Relaxed point defects in La3YO6 (R-3)

Each is one defect in a periodic cell, named by the atoms that it adds and removes. Nearby atoms may have rearranged, and its site needn't be the most stable one. Unless it was free, the lattice is the bulk crystal's, which may come from another functional.

O in place of one La atom (La17O37Y6, charge -1), loosely relaxed in r2SCAN:
60
Lattice="5.0726 -8.7861 0 -5.0726 -8.7861 0 0 0 -11.7856" pbc="T T T"
Y -5.042 -8.74 -11.739
O -1.228 -12.948 -11.165
O 2.053 -12.009 -10.992
O -0.637 -9.786 -10.918
O 3.239 -8.959 -10.64
O -3.642 -7.546 -10.551
O 0.755 -1.671 -10.368
La 1.116 -8.242 -10.326
La -2.496 -5.564 -10.344
La 1.671 -3.826 -10.322
Y 0.065 -11.755 -9.837
La 3.553 -10.875 -9.357
O -0.492 -4.325 -9.351
La -2.451 -9.111 -9.348
O -0.924 -7.234 -9.264
O 2.062 -6.314 -8.793
O 1.133 -13.35 -8.674
O -1.928 -11.455 -8.694
O 1.282 -10.075 -8.713
O 3.245 -5.926 -7.983
Y -0.058 -5.857 -7.773
O 3.871 -7.041 -7.241
O 3.822 -10.417 -6.992
O -3.114 -9.061 -7.018
La 0.913 -14.007 -6.548
La -2.521 -11.393 -6.431
La 1.534 -9.688 -6.428
O -1.787 -5.626 -6.4
O 0.578 -7.466 -6.306
O 0.996 -4.445 -6.348
Y -0.021 -0.078 -5.902
O -1.096 -13.12 -5.426
O 1.683 -11.98 -5.45
O -0.689 -10.113 -5.43
La -1.609 -7.89 -5.385
La 2.423 -6.175 -5.353
La -1.023 -3.52 -5.369
O -3.958 -7.171 -4.878
O 3.071 -8.506 -4.803
O 0.73 -1.821 -4.8
Y -0.008 -11.721 -3.97
O -1.259 -7.469 -3.092
O 1.973 -6.13 -3.076
O -0.767 -4.01 -3.095
O -1.735 -11.473 -2.556
O 0.674 -13.33 -2.545
O 1.067 -10.327 -2.531
La -3.547 -6.789 -2.49
La 0.957 -2.335 -2.458
La 2.589 -8.454 -2.441
Y -0.012 -5.867 -1.96
O -0.635 -15.947 -1.47
La -1.526 -13.694 -1.491
La 2.511 -12.046 -1.478
O 4.04 -10.171 -1.549
O -3.331 -9.054 -1.515
La -0.96 -9.392 -1.443
O 0.772 -7.719 -0.867
O -2.019 -5.585 -0.91
O 1.219 -4.287 -0.84

O in place of one La atom (La17O37Y6, charge -3), loosely relaxed in r2SCAN:
60
Lattice="5.0726 -8.7861 0 -5.0726 -8.7861 0 0 0 -11.7856" pbc="T T T"
Y 5.017 -8.786 -11.632
O -1.224 -12.803 -11.177
O 1.982 -11.983 -10.932
O -0.726 -9.736 -10.801
O -3.718 -7.527 -10.555
O 3.21 -8.998 -10.436
O 0.673 -1.656 -10.29
La 1.119 -8.131 -10.223
La -2.58 -5.544 -10.228
La 1.653 -3.922 -10.242
Y 0.022 -11.687 -9.745
La -2.54 -9.115 -9.27
O 1.598 -6.052 -9.309
O -0.669 -4.272 -9.273
La 3.515 -10.879 -9.223
O -1.158 -7.228 -9.107
O 1.047 -13.319 -8.59
O -1.969 -11.458 -8.605
O 1.23 -10.067 -8.591
Y -0.009 -5.842 -7.826
O 3.856 -10.396 -6.883
O -3.089 -9.05 -6.906
O -0.738 -15.7 -6.658
La 0.891 -14.064 -6.458
O 0.673 -7.469 -6.359
O 1.062 -4.448 -6.361
La -2.518 -11.368 -6.324
La 1.563 -9.705 -6.333
O -1.753 -5.617 -6.321
Y 5.066 -8.775 -5.77
La -1.54 -7.851 -5.367
La 2.525 -6.214 -5.373
O -1.087 -13.063 -5.308
O 1.735 -11.946 -5.313
O -0.643 -10.083 -5.332
La -0.985 -3.543 -5.331
O 3.036 -8.562 -4.67
O 0.77 -1.905 -4.706
O -3.757 -7.26 -4.634
Y 0.024 -11.701 -3.901
O -1.18 -7.453 -3.03
O 1.971 -6.118 -3.042
O -0.779 -4.001 -3.028
O 0.722 -13.304 -2.465
O -1.751 -11.433 -2.518
O 1.03 -10.329 -2.402
La 2.467 -8.446 -2.373
La -3.376 -6.771 -2.396
La 0.936 -2.293 -2.407
Y 0.033 -5.838 -1.883
O -0.554 -15.907 -1.693
La -1.532 -13.604 -1.465
O 4.001 -10.122 -1.487
La 2.514 -12.031 -1.383
O -3.336 -9.035 -1.438
La -0.979 -9.409 -1.305
O 0.658 -7.719 -0.78
O -1.963 -5.548 -0.811
O 1.226 -4.233 -0.825
O 3.555 -7.144 -0.555

O in place of one La atom (La17O37Y6, charge -5), loosely relaxed in r2SCAN:
60
Lattice="5.0726 -8.7861 0 -5.0726 -8.7861 0 0 0 -11.7856" pbc="T T T"
O -1.251 -12.978 -11.144
O 2.015 -12.021 -10.995
O -0.776 -9.797 -10.884
O 3.173 -8.918 -10.807
O -3.664 -7.606 -10.777
O 0.597 -1.681 -10.452
La -2.543 -5.602 -10.369
La 1.054 -8.166 -10.332
La 1.571 -3.969 -10.339
Y -0.031 -11.797 -9.599
La 3.505 -10.834 -9.429
La -2.6 -9.161 -9.395
O 1.544 -6.104 -9.387
O -0.716 -4.271 -9.288
O -1.16 -7.293 -9.216
O 0.99 -13.675 -8.884
O -2.238 -11.469 -8.854
O 1.339 -10.001 -8.848
Y -0.049 -5.908 -7.886
O -0.073 -11.762 -7.315
O 3.759 -10.452 -7.028
O -3.074 -9.132 -7.004
O -0.745 -15.718 -6.755
La 0.776 -13.905 -6.637
La -2.324 -11.484 -6.492
La 1.352 -9.957 -6.507
O 0.589 -7.598 -6.467
O 1.106 -4.548 -6.468
O -1.814 -5.633 -6.418
Y 5.033 -8.842 -5.894
La 2.494 -6.341 -5.456
La -0.965 -3.569 -5.466
La -1.63 -7.891 -5.417
O 1.79 -11.991 -5.164
O -1.168 -13.208 -5.131
O -0.745 -10.08 -5.126
O 0.755 -1.967 -4.827
O 3.04 -8.648 -4.737
O -3.837 -7.418 -4.651
Y -0.007 -11.785 -3.864
O -0.737 -4.084 -3.167
O -1.242 -7.5 -3.094
O 1.966 -6.232 -3.119
La 0.986 -2.413 -2.556
La 2.544 -8.511 -2.467
O 0.678 -13.387 -2.412
O -1.719 -11.538 -2.415
O 1.047 -10.396 -2.374
La -3.519 -6.856 -2.444
Y 0.002 -5.918 -2.035
O 4.054 -10.252 -1.644
O -3.343 -9.139 -1.583
O -0.674 -16.011 -1.53
La 2.534 -12.1 -1.465
La -1.534 -13.758 -1.436
La -0.977 -9.451 -1.39
O 0.719 -7.748 -0.896
O -1.956 -5.601 -0.934
O 1.201 -4.344 -0.917
Y -0.021 -0.043 -0.063

O in place of one La atom (La17O37Y6, charge -2, atomic moments summing to 0.9 μB), loosely relaxed in r2SCAN:
60
Lattice="5.0726 -8.7861 0 -5.0726 -8.7861 0 0 0 -11.7856" pbc="T T T"
Y 5.063 -8.778 -11.651
O -1.211 -12.784 -11.185
O 2.017 -11.978 -10.924
O -0.726 -9.724 -10.792
O -3.72 -7.524 -10.524
O 3.24 -8.966 -10.388
La 1.688 -3.84 -10.279
O 0.671 -1.64 -10.291
La 1.033 -8.129 -10.232
La -2.597 -5.554 -10.244
Y 0.038 -11.687 -9.744
O 1.526 -5.992 -9.354
La 3.511 -10.876 -9.255
O -0.62 -4.231 -9.251
La -2.539 -9.104 -9.245
O -1.121 -7.215 -9.135
O 1.067 -13.314 -8.602
O -1.952 -11.443 -8.612
O 1.262 -10.059 -8.626
Y -0.02 -5.851 -7.762
O 3.853 -10.41 -6.928
O -3.078 -9.052 -6.905
O -0.755 -15.703 -6.668
La 0.883 -14.073 -6.466
O 0.678 -7.475 -6.379
La -2.521 -11.379 -6.321
La 1.57 -9.715 -6.342
O -1.756 -5.628 -6.332
O 1.062 -4.464 -6.35
Y 5.065 -8.78 -5.791
La 2.533 -6.222 -5.351
O -1.087 -13.069 -5.313
O 1.733 -11.947 -5.321
O -0.637 -10.088 -5.342
La -1.545 -7.869 -5.348
La -0.993 -3.54 -5.329
O 3.039 -8.584 -4.673
O 0.758 -1.907 -4.719
O -3.765 -7.269 -4.644
Y 0.023 -11.706 -3.905
O -1.187 -7.458 -3.021
O 1.98 -6.135 -3.02
O -0.785 -4.007 -3.028
O 0.712 -13.318 -2.47
O -1.755 -11.439 -2.52
O 1.028 -10.335 -2.396
La 2.469 -8.46 -2.371
La -3.388 -6.769 -2.411
La 0.933 -2.302 -2.418
Y 0.027 -5.843 -1.879
O -0.551 -15.926 -1.607
La -1.535 -13.613 -1.472
O 3.998 -10.125 -1.466
La 2.513 -12.043 -1.396
O -3.347 -9.035 -1.433
La -0.991 -9.417 -1.318
O 0.651 -7.732 -0.762
O -1.972 -5.557 -0.805
O 1.229 -4.225 -0.829
O 3.524 -7.157 -0.508

O in place of one La atom (La17O37Y6, charge -4, atomic moments summing to 0.9 μB), loosely relaxed in r2SCAN:
60
Lattice="5.0726 -8.7861 0 -5.0726 -8.7861 0 0 0 -11.7856" pbc="T T T"
O -1.243 -12.959 -11.187
O 1.971 -12.021 -11.026
O -0.767 -9.797 -10.903
O 3.164 -8.949 -10.776
O -3.719 -7.586 -10.693
La -2.585 -5.588 -10.356
O 0.607 -1.69 -10.419
La 1.057 -8.164 -10.332
La 1.582 -3.972 -10.344
Y -0.034 -11.752 -9.766
La 3.49 -10.86 -9.418
La -2.593 -9.161 -9.387
O 1.541 -6.098 -9.396
O -0.726 -4.285 -9.32
O -1.176 -7.281 -9.236
O 0.997 -13.507 -8.796
O -2.143 -11.488 -8.83
O 1.29 -10.042 -8.81
Y -0.058 -5.907 -7.906
O -0.041 -11.796 -7.181
O 3.782 -10.454 -7.027
O -3.083 -9.138 -7.003
O -0.745 -15.732 -6.752
La 0.813 -13.999 -6.56
La -2.412 -11.478 -6.481
La 1.44 -9.89 -6.477
O 0.605 -7.586 -6.476
O 1.086 -4.539 -6.48
O -1.809 -5.66 -6.413
Y -0.034 -0.063 -5.888
La 2.489 -6.326 -5.461
La -0.973 -3.585 -5.45
La -1.608 -7.905 -5.419
O -1.165 -13.198 -5.165
O 1.793 -11.997 -5.178
O -0.715 -10.11 -5.21
O 3.024 -8.65 -4.763
O 0.766 -1.978 -4.829
O -3.825 -7.395 -4.675
Y -0.004 -11.781 -3.882
O -0.74 -4.088 -3.157
O -1.238 -7.512 -3.098
O 1.963 -6.231 -3.128
La 2.547 -8.515 -2.468
La 0.978 -2.405 -2.534
O 0.674 -13.395 -2.441
O -1.724 -11.527 -2.448
O 1.048 -10.395 -2.402
La -3.522 -6.863 -2.447
Y 0 -5.923 -2.021
O 4.046 -10.25 -1.629
O -0.674 -16.013 -1.521
La -1.544 -13.762 -1.48
La 2.53 -12.108 -1.49
O -3.342 -9.129 -1.547
La -0.973 -9.447 -1.412
O 0.733 -7.753 -0.896
O -1.967 -5.615 -0.909
O 1.204 -4.343 -0.914
Y 5.043 -8.824 -0.035

O in place of one Y atom (La18O37Y5, charge +1), loosely relaxed in r2SCAN:
60
Lattice="5.0726 -8.7861 0 -5.0726 -8.7861 0 0 0 -11.7856" pbc="T T T"
O -0.121 -0.751 -11.732
O -1.239 -13.344 -10.937
O 1.93 -11.964 -10.928
O -0.784 -9.804 -10.947
O 0.521 -1.618 -10.826
La 1.556 -3.982 -10.352
La 0.917 -8.19 -10.29
La -2.52 -5.481 -10.277
O 3.193 -8.587 -10.216
O -3.927 -7.319 -10.121
Y -0.068 -11.719 -9.816
La -0.905 -15.318 -9.39
La -2.614 -9.03 -9.388
La 3.417 -10.763 -9.334
O -1.066 -7.237 -9.272
O 1.71 -6.099 -9.325
O -0.64 -4.193 -9.319
O -2.162 -11.41 -8.818
O 0.724 -13.516 -8.695
O 1.192 -10.163 -8.679
Y 0.005 -5.821 -7.83
O -0.765 -15.704 -7.014
O 3.844 -10.372 -7.03
O -3.076 -9.05 -7.046
La 0.96 -14.043 -6.405
La -2.51 -11.346 -6.428
La 1.558 -9.686 -6.366
O 0.673 -7.45 -6.414
O -1.726 -5.584 -6.419
O 1.084 -4.45 -6.395
Y -5.059 -8.766 -5.895
O -1.064 -13.071 -5.386
O 1.754 -11.936 -5.375
O -0.655 -10.077 -5.365
La -1.547 -7.835 -5.384
La 2.528 -6.192 -5.396
La -0.955 -3.488 -5.366
O -3.82 -7.189 -4.784
O 0.797 -1.857 -4.771
O 3.097 -8.517 -4.742
Y 0.028 -11.709 -3.952
O -1.185 -7.425 -3.079
O 1.954 -6.134 -3.092
O -0.79 -3.862 -2.998
O 0.697 -13.313 -2.473
O -1.685 -11.499 -2.49
O 1.172 -10.338 -2.478
La 2.62 -8.34 -2.401
La -3.569 -6.865 -2.395
La 1.086 -2.308 -2.437
Y -0.007 -5.821 -1.97
O -0.691 -15.881 -1.678
O -3.173 -9.081 -1.634
La -1.517 -13.721 -1.492
La 2.443 -12.14 -1.455
La -0.875 -9.356 -1.511
O 4.199 -10.271 -0.881
O 1.271 -4.26 -0.867
O 0.798 -7.677 -0.838
O -2.006 -5.582 -0.821

O in place of one Y atom (La18O37Y5, charge -1), loosely relaxed in r2SCAN:
60
Lattice="5.0726 -8.7861 0 -5.0726 -8.7861 0 0 0 -11.7856" pbc="T T T"
O -0.773 -9.877 -10.971
O -1.157 -13.359 -10.949
O 2.01 -12.041 -10.901
O 3.267 -8.808 -10.77
La 0.857 -8.216 -10.308
La -2.489 -5.564 -10.289
La 1.615 -3.934 -10.27
O -3.946 -7.346 -10.114
O 0.717 -1.84 -10.065
Y 0.03 -11.724 -9.804
La -0.845 -15.283 -9.388
La 3.64 -10.883 -9.372
La -2.689 -9.171 -9.401
O -1.049 -7.281 -9.276
O 1.789 -6.213 -9.274
O -0.633 -4.321 -9.302
O 1.315 -10.068 -8.756
O 0.747 -13.574 -8.683
O -1.905 -11.508 -8.662
Y 0.034 -5.889 -7.833
O -0.745 -15.736 -7.035
O 3.881 -10.406 -7.001
O -3.063 -9.089 -6.998
La 0.982 -14.066 -6.387
La -2.481 -11.368 -6.384
La 1.602 -9.708 -6.413
O 0.698 -7.489 -6.399
O -1.699 -5.612 -6.408
O 1.101 -4.478 -6.406
Y -5.042 -8.793 -5.875
O -1.034 -13.106 -5.35
O 1.774 -11.952 -5.387
O -0.613 -10.086 -5.39
La -1.522 -7.855 -5.387
La 2.543 -6.21 -5.378
La -0.919 -3.507 -5.341
O -3.804 -7.185 -4.803
O 3.092 -8.528 -4.75
O 0.766 -1.853 -4.708
Y 0.05 -11.684 -3.948
O -1.161 -7.382 -3.115
O 1.889 -6.078 -3.12
O -0.819 -3.834 -2.971
O -1.745 -11.445 -2.556
O 0.698 -13.25 -2.458
O 1.119 -10.304 -2.493
La 2.587 -8.326 -2.379
La -3.568 -6.837 -2.414
La 0.993 -2.214 -2.32
Y -0.021 -5.787 -1.96
O -0.72 -15.725 -1.946
O -3.201 -9.021 -1.648
La -1.544 -13.646 -1.532
La -0.925 -9.332 -1.528
La 2.431 -12.09 -1.416
O 3.893 -10.118 -0.94
O 0.762 -7.641 -0.826
O -2.012 -5.596 -0.829
O 1.252 -4.206 -0.828
O 4.074 -8.85 -0.216

O in place of one Y atom (La18O37Y5, charge -3), loosely relaxed in r2SCAN:
60
Lattice="5.0726 -8.7861 0 -5.0726 -8.7861 0 0 0 -11.7856" pbc="T T T"
O -1.226 -13.325 -10.972
O 1.978 -11.932 -11.033
O -0.784 -9.832 -10.999
O 0.679 -1.655 -10.578
La 0.931 -8.16 -10.339
La -2.496 -5.463 -10.348
O 3.178 -8.514 -10.154
La 1.577 -3.89 -10.24
O -3.884 -7.275 -10.147
Y 0.001 -11.703 -9.867
La -0.902 -15.332 -9.467
La -2.605 -9.032 -9.456
La 3.462 -10.687 -9.441
O -1.043 -7.222 -9.298
O 1.723 -6.067 -9.285
O -0.695 -4.271 -9.349
O 0.698 -1.81 -9.08
O 0.808 -13.497 -8.729
O -1.858 -11.484 -8.704
O 1.17 -10.121 -8.709
Y -0.026 -5.832 -7.873
O -0.757 -15.681 -7.067
O 3.763 -10.346 -6.997
O -3.038 -8.989 -7.016
La 0.935 -14.024 -6.453
La -2.526 -11.318 -6.485
O 1.055 -4.43 -6.46
La 1.532 -9.694 -6.412
O 0.648 -7.444 -6.424
O -1.754 -5.581 -6.436
Y -0.006 -17.545 -5.947
O -1.096 -13.062 -5.444
O 1.717 -11.935 -5.399
O -0.688 -10.064 -5.409
La -1.579 -7.818 -5.402
La 2.499 -6.16 -5.43
La -0.963 -3.465 -5.413
O 3.074 -8.45 -4.818
O -3.864 -7.161 -4.807
O 0.744 -1.826 -4.818
Y -0.036 -11.698 -3.976
O 1.944 -6.043 -3.155
O -0.784 -4.034 -3.151
O -1.177 -7.406 -3.137
O 0.641 -13.298 -2.558
O 1.033 -10.3 -2.576
O -1.748 -11.469 -2.549
La 2.669 -8.431 -2.411
La -3.612 -6.853 -2.398
La 0.902 -2.215 -2.396
Y -0.007 -5.824 -2.008
O -0.733 -15.778 -1.694
O 3.881 -10.263 -1.745
O -3.196 -9.031 -1.715
La 2.475 -12.053 -1.583
La -0.939 -9.342 -1.552
La -1.588 -13.661 -1.53
O 0.799 -7.671 -0.871
O -2.015 -5.599 -0.889
O 1.188 -4.226 -0.815

O in place of one Y atom (La18O37Y5, charge -5), loosely relaxed in r2SCAN:
60
Lattice="5.0726 -8.7861 0 -5.0726 -8.7861 0 0 0 -11.7856" pbc="T T T"
O 1.033 -1.848 -11.227
O 2.062 -11.966 -11.055
O -1.158 -13.333 -10.992
O -0.69 -9.859 -11.035
La -2.465 -5.503 -10.374
La 0.968 -8.2 -10.293
O -3.908 -7.306 -10.218
La 1.606 -3.811 -10.176
O 3.268 -8.529 -10.123
Y 0.109 -11.703 -9.899
La -2.776 -9.2 -9.594
La -0.89 -15.297 -9.484
La 3.739 -10.68 -9.361
O -0.673 -4.291 -9.375
O -1.05 -7.264 -9.337
O 1.744 -6.103 -9.228
O 0.871 -13.53 -8.747
O -1.721 -11.509 -8.741
O 1.258 -10.138 -8.731
O 0.811 -1.919 -8.502
Y -0.059 -5.846 -7.885
O -0.77 -15.64 -7.102
O -2.997 -8.801 -7.033
O 3.629 -10.34 -6.935
La -2.668 -11.237 -6.619
La 0.943 -13.996 -6.451
O 0.621 -7.456 -6.453
La 1.48 -9.71 -6.427
O -1.756 -5.538 -6.421
O 1.018 -4.461 -6.439
Y -0.018 -17.539 -6.032
O -1.128 -13.067 -5.469
La 2.485 -6.15 -5.466
O -0.755 -10.057 -5.422
La -1.603 -7.805 -5.432
O 1.677 -11.935 -5.327
La -0.933 -3.424 -5.321
O 0.707 -1.777 -4.967
O 3.056 -8.431 -4.845
O -3.912 -7.117 -4.834
Y -0.162 -11.683 -3.998
O -1.179 -7.386 -3.156
O 1.906 -6.04 -3.186
O -0.805 -3.986 -3.045
O 0.57 -13.281 -2.572
O 0.982 -10.282 -2.637
La 2.612 -8.396 -2.466
La -3.632 -6.816 -2.456
O -1.795 -11.463 -2.445
Y -0.029 -5.82 -2.011
La 0.857 -2.149 -1.759
O -0.752 -15.79 -1.725
O 3.747 -10.207 -1.689
O -3.166 -8.909 -1.724
La 2.398 -12.059 -1.593
La -0.933 -9.322 -1.553
La -1.63 -13.675 -1.509
O 0.795 -7.688 -0.865
O -2.059 -5.61 -0.918
O 1.197 -4.416 -0.734

O in place of one Y atom (La18O37Y5, charge -2, atomic moments summing to 0.9 μB), loosely relaxed in r2SCAN:
60
Lattice="5.0726 -8.7861 0 -5.0726 -8.7861 0 0 0 -11.7856" pbc="T T T"
O -1.168 -13.322 -10.968
O 1.983 -12.011 -10.965
O -0.755 -9.85 -10.974
La 0.962 -8.175 -10.27
La -2.466 -5.495 -10.254
La 1.587 -3.876 -10.289
O -3.876 -7.278 -10.11
O 0.73 -1.764 -10.138
O 3.227 -8.469 -9.982
Y 0.021 -11.705 -9.806
La -0.876 -15.287 -9.385
La 3.618 -10.701 -9.446
La -2.662 -9.118 -9.434
O -1.02 -7.241 -9.251
O -0.639 -4.244 -9.272
O 1.757 -6.055 -9.243
O 0.817 -13.499 -8.652
O -1.935 -11.491 -8.688
O 1.198 -10.129 -8.694
Y 0.03 -5.835 -7.841
O -0.716 -15.686 -6.984
O 3.873 -10.375 -6.998
O -3.047 -9.051 -7.012
La 0.995 -14.045 -6.393
La -2.467 -11.344 -6.43
La 1.593 -9.7 -6.438
O 0.701 -7.464 -6.402
O -1.698 -5.596 -6.379
O 1.107 -4.448 -6.384
Y -5.037 -8.773 -5.899
O -1.035 -13.077 -5.376
O 1.779 -11.932 -5.381
O -0.621 -10.077 -5.371
La -1.52 -7.841 -5.389
La 2.55 -6.191 -5.416
La -0.922 -3.48 -5.38
O 3.111 -8.501 -4.77
O -3.798 -7.204 -4.76
O 0.807 -1.852 -4.763
Y 0.055 -11.695 -3.959
O -1.151 -7.41 -3.106
O 1.942 -6.07 -3.126
O -0.79 -3.886 -3.025
O 0.7 -13.328 -2.508
O -1.672 -11.492 -2.529
O 1.146 -10.338 -2.504
La 2.578 -8.327 -2.418
La -3.58 -6.92 -2.372
La 1.098 -2.298 -2.425
Y -0.009 -5.807 -1.977
O -0.725 -15.842 -1.711
O -3.154 -9.097 -1.664
La -1.514 -13.697 -1.484
La 2.432 -12.159 -1.469
La -0.873 -9.356 -1.49
O 4.076 -10.156 -1.404
O -2.008 -5.611 -0.852
O 1.263 -4.23 -0.864
O 0.78 -7.63 -0.836
O 3.298 -9.76 -0.32

O in place of one Y atom (La18O37Y5, charge -4, atomic moments summing to 0.9 μB), loosely relaxed in r2SCAN:
60
Lattice="5.0726 -8.7861 0 -5.0726 -8.7861 0 0 0 -11.7856" pbc="T T T"
O -1.181 -13.319 -11.004
O 2.046 -11.942 -11.048
O -0.769 -9.851 -11.01
O 0.76 -1.725 -10.747
La 0.94 -8.193 -10.304
La -2.478 -5.486 -10.347
O -3.903 -7.288 -10.158
La 1.598 -3.849 -10.234
O 3.218 -8.492 -10.141
Y 0.082 -11.692 -9.886
La -0.901 -15.297 -9.471
La -2.717 -9.108 -9.483
La 3.683 -10.659 -9.433
O -0.678 -4.293 -9.382
O -1.049 -7.256 -9.299
O 1.733 -6.074 -9.261
O 0.844 -13.51 -8.74
O -1.746 -11.518 -8.71
O 1.227 -10.117 -8.731
O 0.795 -1.961 -8.575
Y -0.038 -5.837 -7.891
O -0.759 -15.677 -7.069
O -3.023 -8.896 -6.982
O 3.71 -10.324 -6.947
La -2.608 -11.297 -6.587
La 0.929 -14.017 -6.459
La 1.507 -9.697 -6.445
O 0.643 -7.445 -6.443
O -1.76 -5.562 -6.438
O 1.025 -4.45 -6.433
Y 5.055 -8.755 -5.939
O -1.119 -13.057 -5.469
O 1.694 -11.934 -5.39
O -0.719 -10.061 -5.44
La -1.576 -7.814 -5.418
La 2.487 -6.147 -5.442
La -0.971 -3.446 -5.403
O 3.061 -8.428 -4.815
O -3.883 -7.138 -4.8
O 0.715 -1.806 -4.793
Y -0.089 -11.68 -4.005
O 1.918 -6.043 -3.165
O -1.185 -7.405 -3.135
O -0.801 -4.032 -3.141
O 0.618 -13.283 -2.577
O 0.996 -10.29 -2.591
O -1.77 -11.46 -2.538
La 2.633 -8.416 -2.431
La -3.626 -6.841 -2.411
La 0.881 -2.209 -2.343
Y -0.023 -5.825 -2.004
O 3.843 -10.249 -1.795
O -0.75 -15.778 -1.716
O -3.207 -9.011 -1.742
La 2.449 -12.046 -1.589
La -1.598 -13.657 -1.538
La -0.951 -9.335 -1.539
O 0.787 -7.67 -0.856
O -2.037 -5.601 -0.901
O 1.193 -4.258 -0.831

La in place of one O atom (La19O35Y6, charge +1, atomic moments summing to 1.2 μB), loosely relaxed in r2SCAN:
60
Lattice="5.0726 -8.7861 0 -5.0726 -8.7861 0 0 0 -11.7856" pbc="T T T"
Y -0.007 -0.03 -11.782
O -1.185 -13.083 -10.981
O 2.052 -11.898 -10.93
O -0.768 -9.769 -10.948
La 0.888 -8.135 -10.465
O -3.896 -7.358 -10.506
La -2.418 -5.479 -10.355
O 3.355 -8.506 -10.257
La 1.579 -3.796 -10.283
O 0.663 -1.604 -10.314
Y 0.051 -11.555 -9.796
La -0.752 -14.984 -9.659
La 3.546 -10.846 -9.3
La -2.618 -9.044 -9.252
O -1.053 -7.212 -9.33
O 1.792 -6.114 -9.337
O -0.606 -4.226 -9.282
O 0.872 -13.47 -8.749
O -1.964 -11.365 -8.709
O 1.274 -10.039 -8.598
La 2.842 -7.987 -7.884
Y 0.023 -5.858 -7.869
O 3.807 -10.35 -6.931
O -2.982 -9.116 -6.895
O 0.749 -7.52 -6.473
La 0.977 -14.098 -6.448
La -2.469 -11.421 -6.405
O -1.719 -5.663 -6.448
O 1.049 -4.482 -6.395
La 1.43 -9.943 -6.106
Y -4.94 -8.895 -5.739
La -1.507 -7.858 -5.385
La -0.951 -3.582 -5.373
O -1.062 -13.155 -5.34
O 1.722 -12.141 -5.26
O -0.752 -10.159 -5.232
La 2.419 -6.072 -5.227
O 3.09 -8.44 -4.869
O -3.827 -7.191 -4.77
O 0.789 -1.963 -4.739
Y -0.056 -11.837 -3.849
O -1.255 -7.453 -3.068
O -0.781 -4.014 -3.066
O 1.974 -6.112 -2.994
O 1.077 -10.339 -2.567
La 2.568 -8.464 -2.479
O 0.62 -13.371 -2.387
O -1.763 -11.527 -2.433
La -3.545 -6.794 -2.423
La 0.939 -2.388 -2.42
Y -0.036 -5.857 -1.946
La 2.486 -12.041 -1.471
O 3.971 -10.162 -1.46
La -0.994 -9.401 -1.509
O -3.371 -9.056 -1.48
O -0.707 -15.969 -1.402
La -1.581 -13.726 -1.417
O 0.763 -7.754 -0.925
O -2.001 -5.57 -0.862
O 1.191 -4.284 -0.785

La in place of one O atom (La19O35Y6, charge +3), loosely relaxed in r2SCAN:
60
Lattice="5.0726 -8.7861 0 -5.0726 -8.7861 0 0 0 -11.7856" pbc="T T T"
Y -0.011 -0.032 -11.784
O -0.724 -9.785 -10.952
O -1.121 -13.149 -10.935
O 2.063 -11.902 -10.898
La 0.833 -8.112 -10.562
O -3.939 -7.342 -10.451
La -2.411 -5.476 -10.393
La 1.606 -3.779 -10.286
O 0.671 -1.601 -10.292
O 3.329 -8.502 -10.215
Y 0.084 -11.562 -9.765
La -0.709 -14.974 -9.649
O -1.029 -7.194 -9.377
La 3.585 -10.891 -9.308
La -2.58 -9.063 -9.274
O -0.571 -4.236 -9.327
O 1.859 -6.097 -9.155
O 0.863 -13.492 -8.713
O -1.94 -11.36 -8.71
O 1.33 -9.981 -8.533
La 2.636 -7.987 -8.008
Y -0.034 -5.818 -7.858
O 3.8 -10.307 -6.962
O -3.03 -9.089 -6.936
O 0.791 -7.52 -6.576
La 1.021 -14.076 -6.402
La -2.473 -11.403 -6.415
O -1.704 -5.665 -6.395
O 1.053 -4.488 -6.373
La 1.489 -9.958 -6.03
Y -4.974 -8.906 -5.748
O -1.064 -13.18 -5.403
La -1.545 -7.876 -5.384
O 1.732 -12.115 -5.251
O -0.705 -10.169 -5.278
La -0.924 -3.584 -5.327
La 2.415 -6.07 -5.196
O 3.06 -8.447 -4.866
O -3.847 -7.192 -4.802
O 0.779 -1.935 -4.733
Y -0.084 -11.865 -3.849
O -1.269 -7.463 -3.094
O -0.776 -3.997 -3.051
O 1.972 -6.1 -3.007
O 1.073 -10.348 -2.609
La 2.573 -8.468 -2.477
O 0.608 -13.382 -2.4
O -1.775 -11.539 -2.446
La -3.559 -6.8 -2.442
La 0.938 -2.379 -2.396
Y -0.052 -5.849 -1.964
La -1.008 -9.415 -1.559
La 2.468 -12.037 -1.473
O -0.718 -15.969 -1.371
La -1.579 -13.739 -1.414
O 3.956 -10.161 -1.429
O -3.373 -9.05 -1.448
O 0.744 -7.757 -0.971
O -2.016 -5.581 -0.879
O 1.205 -4.306 -0.761
